Relaxed point defects in RhAlBr2Cl4 (P-1)

Each is one defect in a periodic cell, named by the atoms that it adds and removes. Nearby atoms may have rearranged, and its site needn't be the most stable one. Unless it was free, the lattice is the bulk crystal's, which may come from another functional.

Be in place of one Al atom (Al5BeBr12Cl24Rh6, charge -1), loosely relaxed in r2SCAN+rVV10:
48
Lattice="5.4599 -2.4468 8.4973 9.083 6.656 -0.0709 -7.2906 4.2487 8.4344" pbc="T T T"
Rh 0.016 0.029 0.025
Cl 0.119 0.355 2.322
Cl 1.808 3.254 2.817
Be 1.814 1.345 3.142
Cl 5.471 3.569 3.245
Cl 1.818 0.74 4.981
Cl 3.63 7.337 5.148
Al -1.812 2.933 5.221
Al 5.412 2.904 5.225
Cl 5.47 0.84 5.524
Cl 7.255 7.52 5.462
Cl -3.599 3.896 6.087
Cl -0.03 3.929 6.1
Cl 3.621 3.867 6.099
Cl 7.215 3.888 6.107
Cl 10.927 3.889 6.102
Br 7.291 -0.791 8.094
Br 1.814 5.884 8.08
Br 9.08 5.859 8.064
Br 5.442 5.9 8.223
Br 3.641 -0.74 8.294
Br -1.831 5.939 8.256
Rh -0.02 4.237 8.443
Rh 3.629 4.209 8.434
Rh 7.258 4.201 8.447
Rh 10.916 4.218 8.44
Rh -3.661 4.262 8.465
Br 1.799 2.533 8.644
Br 3.613 9.226 8.58
Br 9.096 2.528 8.676
Br 5.439 2.548 8.828
Br -1.842 2.597 8.834
Br -0.013 9.273 8.761
Cl 0.013 4.537 10.791
Cl 7.3 4.509 10.79
Cl -3.767 4.624 10.756
Cl 3.603 4.556 10.772
Cl 10.898 4.567 10.778
Cl -0.024 0.917 11.419
Cl 1.796 7.598 11.354
Al 1.806 5.528 11.637
Al 9.09 5.502 11.641
Cl 5.388 7.755 11.644
Cl 3.625 1.113 11.72
Cl 1.829 4.913 13.639
Al 5.437 7.183 13.658
Cl 5.441 5.107 13.96
Cl 7.22 8.153 14.499

Be in place of one Al atom (Al5BeBr12Cl24Rh6, charge +1), loosely relaxed in r2SCAN+rVV10:
48
Lattice="5.4599 -2.4468 8.4973 9.083 6.656 -0.0709 -7.2906 4.2487 8.4344" pbc="T T T"
Rh 0.017 0.006 0.039
Cl 0.106 0.275 2.341
Cl 1.85 3.079 2.477
Be 1.831 1.207 3.053
Cl 5.399 3.469 3.25
Cl 1.824 0.941 4.951
Al -1.798 2.9 5.24
Cl 3.631 7.364 5.16
Al 5.409 2.87 5.259
Cl 7.262 7.498 5.544
Cl 5.451 0.804 5.597
Cl -3.591 3.908 6.089
Cl -0.037 3.945 6.114
Cl 3.633 3.893 6.118
Cl 7.207 3.9 6.095
Cl 10.944 3.954 6.087
Br 1.799 5.876 8.1
Br 9.085 5.859 8.071
Br 7.294 -0.817 8.153
Br 3.647 -0.76 8.347
Br -1.842 5.909 8.296
Br 5.437 5.877 8.27
Rh 7.26 4.2 8.44
Rh 10.91 4.219 8.439
Rh -3.663 4.229 8.474
Rh -0.019 4.225 8.462
Rh 3.617 4.209 8.458
Br 3.607 9.198 8.549
Br 1.797 2.538 8.642
Br 9.102 2.534 8.614
Br -0.008 9.273 8.743
Br -1.853 2.584 8.82
Br 5.435 2.554 8.821
Cl -3.753 4.519 10.773
Cl 0.008 4.506 10.811
Cl 3.586 4.529 10.801
Cl 7.313 4.475 10.792
Cl 10.885 4.511 10.787
Cl 1.776 7.601 11.336
Cl 0.004 0.916 11.378
Al 9.09 5.506 11.646
Cl 5.408 7.713 11.631
Cl 3.692 1.033 11.725
Al 1.793 5.532 11.655
Cl 1.799 4.948 13.67
Al 5.427 7.171 13.655
Cl 5.412 5.111 14.03
Cl 7.217 8.163 14.508

Be in place of one Al atom (Al5BeBr12Cl24Rh6, atomic moments summing to 0.9 μB), loosely relaxed in r2SCAN+rVV10:
48
Lattice="5.4599 -2.4468 8.4973 9.083 6.656 -0.0709 -7.2906 4.2487 8.4344" pbc="T T T"
Rh 0.022 0.002 0.035
Cl 0.105 0.258 2.34
Cl 1.834 3.067 2.472
Be 1.825 1.195 3.057
Cl 5.4 3.489 3.255
Cl 1.82 0.939 4.956
Al -1.795 2.905 5.243
Cl 3.63 7.35 5.153
Al 5.41 2.882 5.259
Cl 7.262 7.499 5.52
Cl 5.462 0.814 5.584
Cl -3.591 3.899 6.088
Cl -0.037 3.943 6.12
Cl 3.634 3.888 6.122
Cl 7.208 3.902 6.096
Cl 10.946 3.949 6.089
Br 1.801 5.878 8.108
Br 9.082 5.862 8.073
Br 7.296 -0.821 8.155
Br 3.654 -0.748 8.337
Br -1.845 5.922 8.284
Br 5.438 5.894 8.254
Rh 7.261 4.201 8.439
Rh 10.91 4.226 8.439
Rh -3.662 4.228 8.471
Rh -0.02 4.229 8.466
Rh 3.617 4.213 8.46
Br 9.106 2.527 8.622
Br 3.611 9.184 8.556
Br 1.795 2.528 8.657
Br -0.009 9.275 8.738
Br -1.851 2.584 8.819
Br 5.432 2.56 8.817
Cl -3.753 4.517 10.77
Cl 0.004 4.511 10.813
Cl 3.587 4.535 10.802
Cl 7.311 4.481 10.789
Cl 10.889 4.523 10.786
Cl -0.004 0.911 11.399
Cl 1.772 7.592 11.352
Al 9.09 5.497 11.642
Cl 5.408 7.719 11.639
Cl 3.691 1.051 11.733
Al 1.792 5.522 11.655
Cl 1.802 4.931 13.668
Al 5.426 7.175 13.659
Cl 5.416 5.11 14.012
Cl 7.217 8.16 14.506
